Relaxed surfaces of SrBa2Na6Te6 (R-3)

Miller indices refer to the conventional cell with roughly a = 8.7 Å, c = 24.2 Å. A slab's termination, or an adsorbate's site, needn't be the most stable one. Unless it was free, the lattice is the bulk crystal's, which may come from another functional.

A (2-1-13) slab (6 Ba, 18 Na, 3 Sr and 18 Te atoms), relaxed in r2SCAN+rVV10:
45
Lattice="9.5477 0 0 3.9324 14.4848 0 0 0 25.7607" pbc="T T F"
Na 1.707 2.11 7.985
Na 4.364 11.841 8.015
Na 3.033 6.91 8.092
Te 5.257 8.955 8.621
Te 3.98 4.031 8.678
Te 6.66 13.807 8.671
Ba 6.922 5.888 9.123
Ba 8.25 10.727 9.114
Sr 5.584 1.08 9.258
Te 8.511 2.804 9.342
Te 11.185 12.6 9.346
Te 9.901 7.666 9.473
Na 12.124 9.712 10.144
Na 9.543 0.024 10.161
Na 10.8 4.778 10.171
Na 4.322 4.055 11.745
Na 5.608 8.831 11.702
Na 6.957 13.634 11.742
Te 5.229 1.182 12.52
Te 6.615 6.033 12.54
Te 7.896 10.755 12.524
Ba 8.235 2.946 12.883
Sr 9.548 7.776 12.88
Ba 10.861 12.606 12.878
Te 1.652 4.797 13.237
Te 2.933 9.519 13.221
Te 4.319 14.371 13.241
Na 2.59 1.918 14.018
Na 5.225 11.497 14.016
Na 3.939 6.721 14.058
Na 5.62 1.044 15.6
Na 6.971 5.841 15.616
Na 8.295 10.774 15.59
Te 9.194 7.887 16.288
Te 7.911 2.953 16.414
Te 10.584 12.749 16.419
Sr 3.963 14.473 16.503
Ba 10.845 4.826 16.647
Ba 2.625 9.664 16.638
Te 2.888 1.745 17.09
Te 4.291 6.597 17.14
Te 5.568 11.521 17.082
Na 5.184 3.712 17.746
Na 6.514 8.643 17.669
Na 7.841 13.442 17.776

A (0001) slab (4 Ba, 12 Na, 2 Sr and 12 Te atoms), relaxed in r2SCAN+rVV10:
30
Lattice="8.6655 0 0 -4.3327 7.5045 0 0 0 30.0187" pbc="T T F"
Na 5.742 0.002 8.011
Na 1.464 2.531 8.011
Na 5.793 4.971 8.011
Te -1.409 2.447 8.984
Te 2.918 5.061 8.984
Te -1.509 7.501 8.984
Sr 0 0 10.941
Ba 4.333 2.502 10.949
Ba 0 5.003 10.947
Te 5.849 0.009 12.883
Te 1.416 2.435 12.883
Te 5.733 5.061 12.883
Na -1.451 2.548 13.985
Na 2.851 4.974 13.985
Na -1.4 7.487 13.985
Na 5.814 0.029 16.034
Na 1.451 2.455 16.034
Na 5.733 5.021 16.034
Te -1.416 2.568 17.136
Te 2.817 4.994 17.136
Te -1.401 7.447 17.136
Ba 0 0 19.072
Ba 4.333 2.502 19.07
Sr 0 5.003 19.078
Te 1.409 2.556 21.034
Te -2.824 5.006 21.034
Te 1.415 7.447 21.034
Na 2.873 0.032 22.008
Na 7.202 2.472 22.008
Na 2.924 5.001 22.008

A (2-1-16) slab (8 Ba, 24 Na, 4 Sr and 24 Te atoms), relaxed in r2SCAN+rVV10:
60
Lattice="12.8938 0 0 -5.8238 13.8331 0 0 0 25.6055" pbc="T T F"
Te 1.137 3.116 7.998
Te -0.731 7.83 8.044
Te -2.802 12.473 7.998
Na 1.721 6.09 8.12
Na -0.276 10.801 8.122
Na 3.681 1.553 8.166
Ba -1.906 4.622 8.432
Ba -3.848 9.237 8.422
Sr 0.048 0.024 8.599
Te 7.756 5.989 8.726
Na 5.293 7.726 8.707
Na 3.357 12.257 8.669
Te 9.805 1.343 8.77
Na 7.303 3.022 8.79
Te 5.889 10.686 8.75
Te 3.137 6.815 10.775
Te 1.227 11.323 10.772
Te 5.169 2.162 10.881
Na 5.784 5.183 11.033
Na 3.889 9.805 11.025
Na 7.786 0.505 11.053
Ba 1.947 3.532 11.344
Sr -0.012 8.139 11.295
Ba -1.942 12.754 11.344
Na 9.015 6.491 11.523
Na 7.138 11.116 11.545
Na 10.965 1.952 11.565
Te 0.684 0.3 11.82
Te -1.209 4.979 11.798
Te -3.115 9.475 11.784
Te 8.938 1.12 13.821
Te 7.033 5.615 13.807
Te 5.14 10.295 13.785
Na 7.753 8.643 14.04
Na 9.703 4.103 14.083
Na 5.756 13.312 14.061
Sr 5.836 2.455 14.311
Ba 3.877 7.062 14.261
Ba 1.942 11.673 14.262
Na 1.935 0.789 14.581
Na 0.04 5.412 14.573
Na -1.962 10.089 14.552
Te 0.654 8.433 14.725
Te 2.687 3.779 14.831
Te -1.227 13.104 14.833
Na -1.479 7.572 16.815
Te 8.912 9.251 16.836
Na 0.531 2.869 16.898
Te -1.933 4.605 16.88
Na -3.357 12.171 16.937
Te 7.005 13.741 16.855
Sr 5.776 10.57 17.006
Ba 9.672 1.357 17.183
Ba 7.73 5.972 17.173
Na 2.143 9.042 17.44
Na 4.103 4.505 17.485
Na 0.276 13.626 17.484
Te 6.555 2.764 17.561
Te 4.686 7.478 17.608
Te 2.802 11.954 17.608

A (10-10) slab (10 Ba, 30 Na, 5 Sr and 30 Te atoms), relaxed in r2SCAN+rVV10:
75
Lattice="8.6655 0 0 0 24.3958 0 0 0 25.9386" pbc="T T F"
Te 5.852 2.027 7.923
Na 5.579 5.117 7.942
Te 5.985 10.017 7.946
Te 2.781 22.429 7.911
Te 2.647 6.23 7.973
Na 3.08 11.199 7.98
Na 5.67 13.099 7.993
Te 2.863 14.312 7.979
Te 5.864 18.174 7.998
Na 3.046 19.356 7.96
Na 2.995 3.168 8.063
Ba 0.018 16.236 8.128
Na 5.623 21.251 8.069
Ba 8.653 0.027 8.154
Sr 8.656 8.132 8.381
Sr 4.349 16.251 10.333
Ba 4.329 0.014 10.356
Na 7.175 3.043 10.447
Ba 4.319 8.13 10.391
Na 1.466 13.243 10.432
Te 7.166 14.299 10.428
Te 1.524 18.196 10.407
Na 1.486 21.357 10.433
Te 1.418 1.959 10.517
Na 1.452 5.103 10.534
Te 7.194 6.155 10.458
Te 1.445 10.127 10.45
Na 7.174 11.155 10.499
Na 7.243 19.287 10.455
Te 7.245 22.45 10.489
Te 2.921 14.349 12.904
Ba 0.005 16.26 12.932
Te 5.75 18.187 12.897
Na 2.905 19.324 12.938
Na 5.707 21.358 12.942
Sr 0 0 12.969
Te 5.846 1.907 12.977
Na 2.958 3.037 12.996
Na 5.76 5.072 13
Te 2.916 6.209 13.042
Ba 8.66 8.136 13.007
Te 5.745 10.047 13.035
Na 2.916 11.196 12.972
Na 5.749 13.199 12.967
Te 2.819 22.489 12.961
Na 1.492 13.241 15.44
Na 7.214 19.293 15.405
Te 7.247 22.436 15.421
Te 1.42 1.945 15.45
Na 7.179 3.039 15.505
Na 1.422 5.109 15.484
Te 7.141 6.2 15.532
Te 1.5 10.097 15.51
Na 7.199 11.153 15.506
Te 7.221 14.269 15.488
Ba 4.346 16.265 15.547
Te 1.471 18.241 15.48
Na 1.491 21.352 15.491
Sr 4.317 8.145 15.605
Ba 4.337 24.382 15.582
Sr 0.009 16.263 17.558
Ba 8.647 8.16 17.811
Ba 0.013 24.368 17.785
Na 3.042 3.145 17.869
Te 2.802 6.222 17.94
Na 2.995 11.296 17.946
Na 5.67 21.228 17.875
Te 5.884 1.967 18.028
Na 5.62 5.04 17.979
Te 5.802 10.084 17.96
Na 5.586 13.197 17.959
Te 2.68 14.379 17.992
Te 6.018 18.166 17.966
Na 3.087 19.279 17.997
Te 2.814 22.368 18.016

A (01-12) slab (4 Ba, 12 Na, 2 Sr and 12 Te atoms), relaxed in r2SCAN+rVV10 with the first 12 atoms held:
30
Lattice="8.6655 0 0 0 9.5477 0 0 0 28.6349" pbc="T T F"
Te 5.751 8.542 12.226
Te 7.151 3.959 12.278
Na 2.882 9.543 12.709
Sr 4.333 5.615 13.285
Na 5.783 1.688 13.86
Te 2.915 2.688 14.343
Te 1.515 7.272 14.292
Na 7.265 8.198 14.895
Ba 0 4.307 15.417
Na 1.481 0.417 15.927
Te 5.733 5.985 16.383
Te 7.265 1.313 16.578
Te 5.468 1.58 7.933
Na 2.662 2.593 8.392
Ba 4.11 8.407 9.157
Na 5.493 3.935 9.693
Te 1.319 0.362 10.118
Te 2.864 5.3 10.175
Na 7.122 1.223 10.43
Ba 0.053 6.938 11.276
Na 1.396 3.023 11.671
Na 2.855 6.87 17.057
Ba 4.273 2.977 17.447
Na 5.827 8.704 18.3
Te 2.976 0.004 18.546
Te 1.441 4.542 18.678
Na 7.49 6.033 19.028
Sr 0.282 1.433 19.397
Na 1.678 7.364 20.377
Te 7.574 8.476 20.727
